Relaxed surfaces of LaYCo4B4 (P4/mmm)

Miller indices refer to the conventional cell with roughly a = 3.6 Å, c = 9.8 Å. A slab's termination, or an adsorbate's site, needn't be the most stable one. Unless it was free, the lattice is the bulk crystal's, which may come from another functional.

A (001) slab (16 B, 16 Co, 4 La and 4 Y atoms), relaxed in r2SCAN:
40
Lattice="5.0272 0 0 0 5.0272 0 0 0 35.3681" pbc="T T F"
La 0 0 8.16
B 2.514 0 9.58
B 0 2.514 9.58
Co 1.274 1.274 10.42
Co 3.753 1.274 10.42
Co 1.274 3.753 10.42
Co 3.753 3.753 10.42
B 0 0 11.285
B 2.514 2.514 11.347
Y 2.514 0 12.758
Y 0 2.514 12.758
B 0 0 14.189
B 2.514 2.514 14.219
Co 1.255 1.255 15.086
Co 3.772 1.255 15.086
Co 1.255 3.772 15.086
Co 3.772 3.772 15.086
B 2.514 0 15.942
B 0 2.514 15.942
La 0 0 17.691
La 2.514 2.514 17.677
B 2.514 0 19.426
B 0 2.514 19.426
Co 1.258 1.258 20.283
Co 3.769 1.258 20.283
Co 1.258 3.769 20.283
Co 3.769 3.769 20.283
B 0 0 21.149
B 2.514 2.514 21.18
Y 2.514 0 22.61
Y 0 2.514 22.61
B 0 0 24.021
B 2.514 2.514 24.083
Co 1.239 1.239 24.948
Co 3.788 1.239 24.948
Co 1.239 3.788 24.948
Co 3.788 3.788 24.948
B 2.514 0 25.788
B 0 2.514 25.788
La 2.514 2.514 27.208

A (001) slab (8 B, 8 Co, 2 La and 2 Y atoms), relaxed in r2SCAN with the first 10 atoms held:
20
Lattice="3.5548 0 0 0 3.5548 0 0 0 33.6263" pbc="T T F"
B 0 0 12.471
Co 1.777 0 13.346
Co 0 1.777 13.346
B 1.777 1.777 14.201
La 0 0 15.942
B 1.777 1.777 17.684
Co 1.777 0 18.539
Co 0 1.777 18.539
B 0 0 19.413
Y 1.777 1.777 20.874
B 1.777 1.777 8.013
Co 1.777 0 8.685
Co 0 1.777 8.685
B 0 0 9.522
Y 1.777 1.777 11.018
B 0 0 22.32
Co 1.777 0 23.201
Co 0 1.777 23.201
B 1.777 1.777 24.141
La 0 0 25.622
